Relaxed structures: amorphous SiO2/HfO2 with an oxide layer of 75% Ge and 25% W

Each slab has the added oxide between SiO2 below and HfO2 above. Learned potentials melted, quenched and relaxed it. DFT then relaxed only its middle, for up to 12 steps.

A slab (Ge6Hf24O114Si24W2), relaxed in r2SCAN:
170
Lattice="10.5 0 0 0 10.5 0 0 0 30" pbc="T T F"
O 8.393 4.509 5.42
O 8.244 7.063 5.41
O 7.973 9.884 5.494
O 0.347 5.81 5.631
O 7.394 2.097 5.762
O 5.726 4.216 5.895
O 3.001 4.612 5.924
Si 9.213 5.822 5.946
O 9.852 1.128 6.098
Si 7.237 3.66 6.198
Si 8.248 0.815 6.27
O 0.649 3.451 6.341
Si 8.273 8.459 6.251
Si 1.443 4.853 6.434
O 4.195 2.248 6.531
Si 4.308 3.884 6.618
O 9.821 8.393 6.688
Si 0.405 1.994 6.978
O 1.873 1.411 7.229
O 1.326 9.439 7.498
Si 3.43 1.327 7.619
O 9.158 5.789 7.573
O 7.431 8.527 7.667
O 3.8 10.243 7.723
O 7.784 0.582 7.824
O 7.485 3.846 7.811
O 1.698 5.361 7.965
Si 0.031 8.687 8.091
O 4.382 4.26 8.222
O 3.086 7.684 8.285
Si 2.68 9.255 8.346
O 10.147 2.132 8.374
Si 8.338 4.94 8.669
Si 7.905 9.722 8.705
Si 1.965 6.646 8.904
O 0.535 7.417 8.961
O 9.495 9.501 9.035
O 3.798 1.893 9.091
O 7.498 6.173 9.543
Si 4.379 3.324 9.564
Si 9.966 2.718 9.844
O 9.184 4.135 9.768
O 6.988 9.091 9.888
O 2.374 9.582 9.895
O 0.974 2.951 10.329
O 5.822 3.343 10.336
O 2.641 6.284 10.324
Si 6.833 7.457 10.373
O 5.228 7.195 10.63
O 3.328 3.869 10.688
O 9.229 1.667 10.823
Ge 4.037 6.165 11.428
Si 2.352 10.16 11.394
O 3.744 0.522 11.517
Si 1.921 3.551 11.451
O 0.878 0.342 11.557
O 7.516 7.754 11.833
Si 9.887 0.779 12.04
Si 5.941 3.597 11.979
O 1.173 4.886 12.023
O 5.121 4.984 12.209
O 8.896 10.02 12.275
O 6.267 10.208 12.264
Si 4.974 0.658 12.588
O 5.377 2.225 12.626
O 2.443 9.117 12.621
Si 7.524 9.223 12.552
O 2.164 2.581 12.705
O 7.388 3.843 12.73
O 3.103 6.461 12.915
Si 1.677 5.773 13.281
O 10.006 1.718 13.36
O 0.595 6.745 13.944
O 4.452 0.153 14.023
O 7.327 6.024 14.193
O 7.458 8.765 14.156
Hf 1.065 2.422 14.319
Si 7.616 4.415 14.254
O 1.851 4.545 14.405
Hf 2.805 9.697 14.466
O 10.394 9.242 14.61
O 1.805 0.758 14.878
O 9.052 4.242 15.041
O 6.452 3.766 15.198
O 5.331 7.357 15.382
W 7.113 7.453 15.403
W 0.235 7.856 15.526
O 2.194 7.957 15.524
O 9.133 6.963 15.793
Ge 2.126 4.656 16.164
O 5.739 1.55 16.267
O 3.627 5.465 16.344
O 3.931 9.544 16.327
O 1.651 2.986 16.379
O 0.789 5.7 16.71
Hf 3.744 7.422 16.746
Ge 6.467 3.064 16.798
O 7.233 5.85 16.842
O 7.167 8.539 16.875
Ge 4.565 0.519 16.99
Hf 9.158 4.999 16.964
O 0.172 8.629 17.229
O 8.091 3.121 17.468
O 0.445 0.725 17.85
O 3.354 1.284 17.985
O 5.474 3.877 18.084
O 10.437 3.853 18.288
O 2.562 7.067 18.349
O 5.1 7.482 18.339
O 5.411 10.439 18.424
Hf 1.506 2.237 18.53
Ge 10.222 9.802 18.508
Hf 6.273 5.753 18.621
O 9.786 6.486 18.587
O 2.52 4.153 18.736
Hf 6.83 9.073 18.848
O 8.506 10.069 18.803
Hf 1.154 5.692 18.962
O 7.946 4.84 19.338
O 7.492 7.298 19.381
Hf 9.211 3.237 19.812
Hf 4.159 3.557 19.905
Hf 4.071 0.37 19.985
O 2.936 9.278 19.972
Ge 8.822 6.321 20.142
Hf 3.721 7.52 20.064
O 0.251 9.298 20.079
O 2.803 1.991 20.199
O 0.258 2.09 20.207
O 4.981 5.516 20.213
O 5.395 2.027 20.313
O 10.19 5.035 20.561
O 5.509 9.011 20.577
O 2.058 6.265 20.689
O 7.585 6.159 21.522
O 9.702 7.333 21.516
O 9.112 3.124 21.808
O 4.123 3.731 21.958
Hf 0.048 9.261 22.032
O 6.754 0.35 22.067
O 4.14 0.352 22.117
O 9.461 0.454 22.095
O 6.651 3.796 22.076
O 4.19 7.201 22.082
O 1.369 3.824 22.3
Hf 0.699 5.82 22.283
Hf 5.631 2.078 22.453
Hf 5.737 5.611 22.483
O 1.441 0.165 22.625
Hf 0.298 2.022 22.56
O 1.462 7.769 22.83
Hf 5.537 9.29 22.796
Hf 8.312 7.033 23.155
O 6.336 7.559 23.285
Hf 8.223 3.724 23.479
O 9.616 5.457 23.491
Hf 8.091 0.411 23.631
Hf 2.917 3.827 23.603
O 9.051 8.932 23.594
Hf 3.157 7.173 23.74
Hf 3.016 0.547 23.764
O 4.264 2.148 23.994
O 6.984 2.163 23.961
O 4.342 5.439 24.002
O 7.186 5.398 23.981
O 1.887 5.582 24.044
O 9.46 2.081 24.113
O 1.786 2.157 24.165
O 3.718 9.128 24.188
O 6.474 9.968 24.371

A slab (Ge6Hf24O114Si24W2), relaxed in r2SCAN:
170
Lattice="10.5 0 0 0 10.5 0 0 0 30" pbc="T T F"
O 4.413 2.258 5.467
O 3.94 5.146 5.517
O 2.058 3.404 5.656
O 4.41 7.723 5.771
O 2.868 0.084 5.928
O 1.858 6.798 5.926
O 5.436 10.142 5.858
Si 3.628 3.621 6.001
O 9.622 7.086 5.975
O 7.02 7.79 6.133
Si 4.308 0.776 6.215
O 0.536 1.276 6.164
Si 3.434 6.524 6.253
O 0.703 9.109 6.345
Si 5.616 8.594 6.422
O 10.113 3.799 6.496
Si 0.883 2.815 6.585
O 7.891 5.193 6.606
Si 0.564 7.515 6.603
Si 8.194 6.815 6.726
Si 1.424 10.497 6.664
O 8.135 2.381 7.317
Si 8.693 3.921 7.27
O 3.928 3.719 7.59
O 4.317 1.161 7.807
O 3.536 6.479 7.863
O 5.439 8.671 8.039
O 1.507 2.741 8.101
O 0.491 7.145 8.199
O 1.609 0.13 8.286
O 6.822 0.281 8.335
O 8.406 7.182 8.307
Si 4.563 2.6 8.544
Si 7.302 1.797 8.601
O 6.127 2.892 8.642
O 8.848 4.271 8.83
Si 1.221 1.483 9.088
O 10.121 1.516 9.197
Si 9.74 7.282 9.245
Si 6.03 9.64 9.189
Si 3.897 6.552 9.409
O 5.494 6.47 9.817
O 10.069 8.74 9.882
O 3.184 7.839 10.047
O 7.858 1.746 10.14
O 4.133 2.505 10.097
O 4.612 9.96 10.121
O 3.207 5.293 10.18
O 7.144 9.075 10.216
Si 8.907 4.66 10.379
O 9.695 6.105 10.392
O 1.776 1.758 10.55
Si 9.403 1.814 10.615
O 7.397 4.862 10.917
Si 3.325 9.178 10.925
O 9.612 3.373 11.134
Si 6.243 5.952 11.186
O 1.676 9.562 11.199
Si 3.105 2.242 11.308
Si 10.452 9.507 11.284
O 9.982 0.588 11.516
Si 3.473 5.07 11.754
Si 7.542 8.711 11.753
O 6.983 7.177 11.973
O 2.933 3.612 12.139
O 5.04 5.312 12.08
O 9.113 8.854 12.103
O 3.437 1.104 12.4
O 3.994 8.83 12.39
O 2.593 6.122 12.628
O 6.598 9.592 12.745
O 0.836 8.222 13.341
Si 5.181 9.215 13.445
W 1.71 6.92 14.017
Ge 3.335 0.977 14.165
O 6.919 5.332 14.18
O 5.486 7.908 14.412
O 4.698 10.406 14.419
O 0.573 5.649 14.672
Ge 6.963 6.959 14.778
O 3.354 2.593 14.89
O 8.594 7.529 14.897
O 8.895 3.6 14.985
O 1.996 0.502 15.147
O 5.888 2.955 15.077
O 2.904 7.575 15.113
Ge 7.239 4.039 15.345
Ge 10.29 4.394 15.723
Ge 4.43 3.659 15.83
O 4.264 5.384 15.788
O 0.919 3.219 16.111
O 6.64 6.936 16.515
Hf 4.513 7.245 16.651
Hf 2.104 1.732 16.785
Hf 8.879 7.402 16.9
O 6.907 4.302 17.026
O 9.726 5.392 17.032
O 10.45 8.503 17.195
O 3.617 3.24 17.348
O 5.474 9.028 17.469
O 8.053 9.231 17.465
O 2.98 7.982 17.64
O 3.189 0.393 17.836
O 0.654 1.296 18.14
O 4.882 6.176 18.523
W 6.642 9.861 18.542
Hf 10.049 9.97 18.486
O 1.471 5.032 18.627
O 5.621 0.848 18.702
O 8.281 6.396 18.696
Ge 2.884 9.387 18.678
O 8.258 0.651 18.853
Hf 6.692 4.931 18.865
Hf 3.294 4.624 19.117
Hf 10.113 4.782 19.211
O 8.173 3.747 19.477
O 1.383 9.803 19.487
O 5.303 3.702 19.649
O 2.867 2.905 19.932
O 6.668 8.692 19.944
O 9.453 8.803 19.918
O 3.998 8.89 19.931
O 10.484 3.065 20.114
Hf 1.409 1.456 20.237
Hf 4.821 1.847 20.343
Hf 8.551 1.959 20.39
Hf 4.823 7.23 20.435
Hf 8.441 7.34 20.491
O 3.416 5.864 20.753
O 9.923 5.954 20.787
O 6.618 6.12 20.756
O 3.231 0.714 20.907
O 10.097 0.709 20.856
O 6.689 1.169 20.943
O 1.41 1.971 22.514
O 4.911 1.969 22.511
O 8.412 1.969 22.512
O 1.41 7.222 22.521
O 4.91 7.22 22.516
O 8.415 7.219 22.519
O 1.413 4.696 22.713
O 4.911 4.695 22.712
O 8.414 4.694 22.711
O 1.413 9.944 22.711
O 4.913 9.943 22.708
O 8.416 9.942 22.711
Hf 3.163 0.558 22.996
Hf 6.665 0.557 22.996
Hf 10.164 0.558 22.998
Hf 3.162 5.81 23.004
Hf 6.664 5.808 23.002
Hf 10.163 5.81 23.005
Hf 1.412 3.222 24.099
Hf 4.912 3.22 24.097
Hf 8.413 3.22 24.098
Hf 1.413 8.474 24.104
Hf 4.913 8.473 24.1
Hf 8.415 8.472 24.102
O 3.165 1.927 24.467
O 6.663 1.928 24.465
O 10.16 1.926 24.47
O 3.161 4.368 24.527
O 6.663 4.368 24.525
O 10.163 4.367 24.527
O 3.168 7.179 24.476
O 6.66 7.179 24.471
O 10.161 7.177 24.48
O 3.162 9.62 24.524
O 6.664 9.62 24.523
O 10.165 9.619 24.527

A slab (Ge6Hf24O114Si24W2), relaxed in r2SCAN:
170
Lattice="10.5 0 0 0 10.5 0 0 0 30" pbc="T T F"
O 0.461 9.756 5.406
O 0.655 1.933 5.512
O 9.621 7.134 5.601
O 3.019 0.403 5.839
O 9.746 4.379 5.905
Si 1.363 0.512 6.015
Si 9.87 8.713 6.1
O 8.379 9.39 6.09
Si 10.28 2.947 6.496
Si 9.252 5.818 6.549
O 5.738 10.232 6.519
Si 4.124 10.233 6.896
O 8.962 2.128 7.034
O 7.651 5.815 6.955
O 4.944 6.432 7.033
O 3.642 8.702 6.957
Si 7.14 9.61 7.147
O 2.16 6.698 7.496
O 1.25 0.537 7.632
O 0.056 8.493 7.553
Si 6.43 6.566 7.747
Si 3.674 7.267 7.668
O 0.745 3.134 7.812
O 6.796 8.162 7.81
O 10.139 5.967 7.905
Si 0.728 7.141 8.148
O 7.773 0.113 8.26
O 4.055 0.388 8.39
Si 8.644 1.46 8.486
Si 0.999 1.764 8.669
O 10.058 1.29 9.295
O 6.143 5.999 9.269
O 3.961 7.389 9.263
O 7.783 2.554 9.369
O 1.141 7.561 9.631
O 2.285 1.816 9.673
Si 3.58 0.805 9.882
Si 4.845 6.407 10.189
O 4.951 1.319 10.582
O 3.819 5.199 10.654
Si 7.921 2.664 10.985
O 3.094 10.183 10.964
Si 0.926 7.628 11.206
O 9.45 3.066 11.282
O 1.149 4.443 11.418
O 9.938 7.072 11.373
O 5.36 7.249 11.443
O 7.47 1.19 11.514
Si 2.566 5.218 11.71
Si 5.903 0.865 11.834
O 6.999 3.679 11.896
O 2.11 6.761 11.915
O 1.019 9.067 11.912
O 5.915 9.766 12.116
Si 10.323 3.98 12.264
Si 2.301 9.931 12.36
Si 6.158 8.191 12.476
O 7.671 7.678 12.603
Ge 9.158 6.821 12.899
O 1.735 0.782 13.042
O 5.435 1.926 13.008
O 9.351 5.074 12.965
O 3.132 4.604 13.093
O 0.34 2.965 13.449
Si 6.404 3.221 13.362
O 3.201 9.186 13.496
O 5.474 7.938 13.909
O 5.836 4.522 14.18
O 9.963 7.556 14.235
O 7.48 2.553 14.417
W 0.741 1.518 14.496
Si 4.02 8.213 14.496
O 10.104 0.168 14.625
Ge 2.752 5.198 14.674
O 3.261 6.845 14.811
O 1.026 5.385 14.886
O 6.218 0.412 15.307
O 2.314 1.477 15.458
O 3.348 3.936 15.713
Si 6.907 1.806 15.757
O 7.383 8.582 15.754
Hf 9.315 8.959 15.824
Ge 0.532 6.782 15.858
O 1.055 8.561 15.912
O 10.491 2.423 15.979
Ge 6.14 4.643 15.962
O 4.34 8.846 16.002
O 5.625 2.834 16.239
O 7.799 4.929 16.324
Ge 6.037 9.492 16.334
O 9.482 7.02 16.671
W 3.543 2.386 16.767
O 4.205 0.745 16.925
O 7.959 1.654 16.916
O 5.059 5.585 16.905
O 1.738 6.584 17.212
O 9.432 10.005 17.404
Si 0.314 2.996 17.452
Hf 2.374 8.616 17.517
O 1.912 2.711 17.656
O 10.468 4.544 17.7
O 6.286 9.809 18.042
Hf 8.485 5.534 18.17
O 4.136 2.587 18.515
O 3.622 7.423 18.641
Hf 8.551 0.751 18.659
O 10.138 2.122 18.66
O 6.773 4.465 18.677
O 6.961 6.971 18.71
O 1.026 8.819 18.902
O 3.26 9.95 18.939
Hf 5.123 5.706 18.981
Hf 4.944 0.604 19.09
O 3.212 4.921 19.147
Hf 1.385 5.798 19.086
O 10.014 6.602 19.148
O 6.758 1.609 19.232
O 8.563 9.532 19.893
O 8.864 4.135 19.991
O 1.109 4.179 20.245
Hf 6.918 8.302 20.21
Hf 3.218 3.247 20.349
Hf 6.98 3.278 20.292
Hf 10.153 8.206 20.266
Hf 3.551 8.464 20.34
Ge 10.304 2.913 20.493
O 5.137 4.255 20.525
O 5.269 9.587 20.464
O 1.622 7.118 20.735
O 5.083 7.054 20.706
O 4.641 1.702 20.784
O 8.805 1.769 20.752
O 1.428 1.876 20.803
O 8.445 7.177 20.909
O 3.278 2.99 22.419
O 6.78 2.991 22.42
O 10.281 2.989 22.422
O 3.281 8.24 22.417
O 6.783 8.242 22.416
O 10.283 8.242 22.416
O 3.28 0.463 22.612
O 6.782 0.465 22.614
O 10.28 0.462 22.616
O 3.281 5.714 22.615
O 6.778 5.713 22.614
O 10.277 5.713 22.616
Hf 1.53 1.577 22.904
Hf 5.031 1.578 22.901
Hf 8.532 1.578 22.905
Hf 1.529 6.827 22.9
Hf 5.03 6.829 22.901
Hf 8.528 6.827 22.902
Hf 3.279 4.241 24.004
Hf 6.777 4.241 24.004
Hf 10.279 4.241 24.006
Hf 3.28 9.491 24.002
Hf 6.781 9.492 24.002
Hf 10.28 9.489 24.003
O 1.531 0.136 24.429
O 5.029 0.137 24.426
O 8.529 0.138 24.431
O 1.53 2.945 24.377
O 5.029 2.945 24.374
O 8.531 2.946 24.377
O 1.53 5.387 24.427
O 5.029 5.387 24.429
O 8.526 5.387 24.43
O 1.529 8.195 24.371
O 5.032 8.197 24.372
O 8.53 8.196 24.373

A slab (Ge6Hf24O114Si24W2), relaxed in r2SCAN:
170
Lattice="10.5 0 0 0 10.5 0 0 0 30" pbc="T T F"
O 3.448 8.718 5.363
O 0.634 7.739 5.518
O 6.03 9.548 5.493
O 8.596 8.468 5.851
O 4.009 0.845 5.959
O 7.993 0.663 6.124
Si 2.166 7.961 6.089
Si 4.506 9.771 6.074
O 9.42 3.087 6.243
O 9.349 5.873 6.334
O 2.666 6.396 6.315
Si 7.485 9.611 6.266
O 3.148 3.468 6.427
Si 9.773 7.464 6.407
O 10.472 0.589 6.509
Si 9.185 1.55 6.802
Si 3.411 1.947 7.022
Si 9.834 4.478 7.048
Si 2.521 4.906 7.023
O 0.948 4.583 7.197
O 1.863 9.152 7.203
Si 1.078 0.036 7.565
O 2.069 1.305 7.68
O 4.611 9.432 7.672
O 7.209 9.273 7.829
O 10.144 7.732 7.984
O 4.399 2.02 8.319
O 8.902 1.745 8.403
O 3.348 5.159 8.38
O 9.188 4.302 8.537
Si 5.838 8.989 8.627
O 0.243 10.16 8.904
O 5.655 7.423 9.015
Si 0.084 8.613 9.334
Si 9.203 2.954 9.434
Si 4.823 1.096 9.614
O 5.582 10.142 9.731
Si 3.021 4.906 9.953
O 2.8 3.336 10.136
O 1.531 8.302 10.07
O 0.036 2.54 10.267
O 5.825 2.087 10.361
O 9.353 8.667 10.411
O 8.065 3.135 10.537
Si 5.24 6.823 10.54
O 3.524 0.93 10.566
O 4.444 5.406 10.58
O 1.603 5.505 10.561
O 7.947 0.508 10.727
Si 7.208 1.894 11.12
O 3.999 7.786 11.124
Si 3.021 2.274 11.306
O 6.706 6.639 11.311
Si 8.943 9.918 11.386
Si 2.428 8.216 11.463
O 10.305 0.226 11.729
Si 0.18 1.8 11.712
O 9.543 5.897 11.706
Si 0.711 5.852 11.924
O 1.717 1.886 12.16
Si 7.934 5.977 12.258
O 4.013 2.969 12.361
O 1.444 7.251 12.368
O 2.592 9.554 12.387
O 7.005 1.982 12.71
O 8.159 9.381 12.676
O 9.791 2.619 12.776
O 7.343 4.561 12.76
O 1.073 4.787 13.09
O 8.029 6.809 13.639
Si 6.982 3.284 13.683
Si 4.129 2.666 13.946
Ge 3.148 10.111 13.939
O 4.15 1.026 14.064
Ge 8.09 8.454 14.13
O 5.532 3.333 14.386
Ge 9.624 2.398 14.504
O 4.02 8.734 14.631
O 9.729 0.692 14.741
Ge 1.512 4.376 14.736
O 2.935 3.375 14.764
O 1.763 0.107 14.898
O 8.065 3.076 14.873
O 9.617 8.632 14.978
O 6.747 8.92 15.085
O 0.258 3.362 15.417
O 1.761 5.787 15.701
W 0.257 9.863 15.726
W 5.153 8.475 16.097
O 1.377 8.501 16.335
O 6.381 6.828 16.527
O 5.029 9.989 16.904
Ge 1.173 6.833 16.997
O 4.052 7.51 17.128
O 10.21 0.083 17.21
O 5.077 4.03 17.177
O 9.963 6.962 17.249
Ge 6.114 5.395 17.482
O 7.507 4.992 18.542
O 2.055 6.441 18.485
O 2.993 1.904 18.845
O 8.189 9.089 18.918
O 5.495 1.838 19.005
O 8.185 1.956 18.98
Hf 4.3 3.466 18.992
O 5.1 5.69 19.025
O 2.882 9.161 19.003
O 0.163 2.101 19.056
Hf 9.457 7.449 19.143
O 0.194 9.049 19.125
O 5.38 8.958 19.172
Hf 9.412 0.278 19.308
O 10.201 5.435 19.255
Hf 3.961 7.446 19.284
Hf 4.153 0.23 19.368
Hf 9.297 3.654 19.423
O 2.62 4.029 20.139
Hf 1.588 2.107 20.442
O 7.867 7.083 20.435
Hf 6.824 1.934 20.53
Hf 6.622 5.489 20.533
Hf 1.341 5.603 20.463
Hf 6.837 8.948 20.511
Hf 1.553 9.088 20.572
O 7.952 0.218 20.798
O 2.709 0.358 20.823
O 5.351 3.717 20.816
O 7.916 3.789 20.84
O 2.651 7.244 20.797
O 0.172 0.325 20.953
O 5.42 0.258 20.998
O 0.194 3.726 21.015
O 5.385 7.218 21.007
O 0.105 7.325 20.953
O 1.294 2.025 22.639
O 6.544 2.015 22.64
O 1.297 5.514 22.634
O 6.546 5.517 22.637
O 1.296 9.017 22.638
O 6.547 9.011 22.64
O 4.019 2.015 22.833
O 9.267 2.02 22.831
O 4.021 5.515 22.83
O 9.27 5.517 22.827
O 4.021 9.014 22.83
O 9.272 9.02 22.833
Hf 5.136 0.264 23.124
Hf 10.385 0.27 23.123
Hf 5.136 3.766 23.123
Hf 10.388 3.769 23.12
Hf 5.139 7.264 23.123
Hf 10.388 7.266 23.118
Hf 2.551 2.016 24.222
Hf 7.801 2.017 24.223
Hf 2.552 5.514 24.219
Hf 7.804 5.515 24.221
Hf 2.552 9.013 24.221
Hf 7.802 9.015 24.222
O 1.258 0.272 24.592
O 3.698 0.263 24.646
O 6.508 0.266 24.593
O 8.949 0.268 24.648
O 1.259 3.772 24.596
O 3.701 3.765 24.647
O 6.511 3.769 24.593
O 8.952 3.767 24.646
O 1.26 7.266 24.59
O 3.701 7.264 24.647
O 6.511 7.266 24.597
O 8.952 7.265 24.643

A slab (Ge6Hf24O114Si24W2), relaxed in r2SCAN:
170
Lattice="10.5 0 0 0 10.5 0 0 0 30" pbc="T T F"
O 0.962 0.732 5.546
O 6.463 9.793 5.492
O 8.982 10.395 5.553
O 8.366 7.775 5.73
O 3.79 0.089 5.774
O 9.45 2.54 5.794
O 7.145 3.904 5.873
O 9.337 5.275 6.103
Si 7.912 9.303 6.071
Si 9.97 1.032 6.153
O 4.889 5.607 6.176
O 4.597 8.189 6.22
Si 5.062 9.721 6.33
Si 2.286 0.317 6.41
O 4.737 3.018 6.416
Si 8.681 3.822 6.441
Si 5.747 4.28 6.608
Si 9.066 6.73 6.785
Si 4.341 6.861 7.081
O 0.046 7.358 7.115
O 1.889 9.407 7.121
O 2.49 1.681 7.283
O 2.732 6.909 7.426
Si 3.699 2.698 7.606
Si 1.471 7.931 7.679
O 7.829 9.237 7.705
O 9.979 0.842 7.769
O 5.452 10.163 7.869
O 8.011 6.479 8.044
O 8.748 3.639 8.061
O 3.157 4.156 8.146
O 6.177 4.528 8.159
O 5.326 6.929 8.391
O 4.516 2.015 8.825
O 0.675 4.201 8.785
Si 6.609 5.971 8.765
Si 6.807 9.943 8.759
O 7.687 0.749 9.19
Si 9.32 0.783 9.246
Si 9.742 3.671 9.337
O 1.26 8.191 9.284
Si 2.124 3.931 9.39
O 2.265 2.382 9.943
O 9.756 2.174 9.964
O 9.822 9.922 9.97
Si 3.762 1.796 10.214
O 6.237 9.348 10.165
O 6.768 5.975 10.373
O 9.434 4.747 10.495
Si 0.264 8.688 10.466
O 3.924 0.243 10.586
O 2.381 4.881 10.661
O 9.901 7.38 10.907
Si 5.121 9.871 11.242
O 4.457 2.774 11.268
Si 9.784 5.908 11.581
O 1.033 9.251 11.774
O 4.427 8.605 11.945
Si 6.868 5.773 11.987
Si 1.984 4.61 12.221
O 5.846 0.329 12.366
O 8.027 2.104 12.416
O 6.163 4.368 12.388
O 0.674 5.595 12.419
O 1.466 3.111 12.543
O 8.415 5.888 12.471
Si 4.757 3.614 12.59
O 3.496 4.594 12.931
O 6.023 6.834 12.853
O 2.768 0.133 13.22
Si 1.251 10.042 13.156
Si 4.787 7.763 13.279
O 0.246 0.828 13.374
W 6.952 1.397 13.505
O 5.076 2.437 13.706
O 3.433 7.094 13.864
Ge 0.847 2.344 13.98
O 7.843 10.409 14.102
O 5.314 8.788 14.418
O 1.001 9.05 14.417
Hf 3.813 0.836 14.704
O 10.165 3.407 14.717
O 7.354 2.555 15.041
O 1.81 5.016 15.117
O 2.171 2.031 15.174
Ge 6.719 9.444 15.233
O 5.814 0.567 15.324
Ge 2.945 6.346 15.393
O 7.969 8.18 15.498
Ge 0.357 4.463 15.964
Ge 1.66 9.112 16.041
O 3.17 10.049 16.052
O 4.351 2.239 16.345
O 4.305 5.788 16.25
O 2.07 7.463 16.419
W 6.21 2.406 16.509
O 10.048 5.657 16.866
O 6.341 9.143 17.078
O 0.77 3.164 17.151
Ge 7.624 7.807 17.172
O 6.1 3.975 17.277
O 0.664 9.795 17.258
Hf 2.645 2.346 17.433
O 6.862 1.373 17.723
O 6.731 6.477 17.704
Hf 4.988 5.684 18.162
O 3.362 3.987 18.322
O 8.98 7.878 18.265
O 3.743 0.679 18.491
O 8.725 4.067 18.637
Hf 4.961 9.544 18.628
O 9.35 0.763 18.719
O 4.103 7.662 18.707
Hf 9.885 5.922 18.942
Hf 10.104 2.653 18.955
Hf 10.249 9.358 19.051
O 1.591 2.001 19.237
O 0.812 7.343 19.376
O 0.705 4.463 19.612
O 6.451 9.882 19.722
O 5.804 5.081 19.851
O 1.444 9.664 20.09
Hf 7.819 0.72 20.229
Hf 2.56 4.102 20.231
Hf 2.593 7.799 20.197
Hf 2.76 0.689 20.298
O 6.71 2.348 20.303
Hf 7.448 4.159 20.298
O 8.896 5.779 20.634
O 3.272 5.918 20.578
O 3.897 9.456 20.603
O 9.28 2.446 20.745
O 9.159 9.623 20.709
O 3.627 2.472 20.79
O 2.572 0.694 22.371
O 7.825 0.7 22.357
O 2.573 4.183 22.378
O 7.826 4.195 22.357
O 2.575 7.681 22.37
O 7.828 7.693 22.354
O 5.096 0.696 22.554
O 10.35 0.696 22.566
O 5.098 4.194 22.56
O 10.351 4.194 22.569
O 5.099 7.692 22.55
O 10.354 7.696 22.561
Hf 9.235 2.446 22.848
Hf 9.236 5.946 22.845
Hf 3.983 9.442 22.848
Hf 9.238 9.445 22.846
Hf 3.978 2.443 22.856
Hf 3.981 5.942 22.855
Hf 6.566 0.696 23.939
Hf 6.57 4.196 23.942
Hf 6.569 7.695 23.936
Hf 1.318 0.691 23.957
Hf 1.316 4.19 23.962
Hf 1.318 7.691 23.955
O 2.609 2.436 24.335
O 7.857 2.449 24.314
O 2.608 5.94 24.33
O 7.858 5.949 24.308
O 2.61 9.437 24.318
O 7.857 9.446 24.306
O 0.166 2.443 24.386
O 5.418 2.445 24.376
O 0.166 5.946 24.382
O 5.418 5.949 24.376
O 0.167 9.443 24.383
O 5.418 9.445 24.369
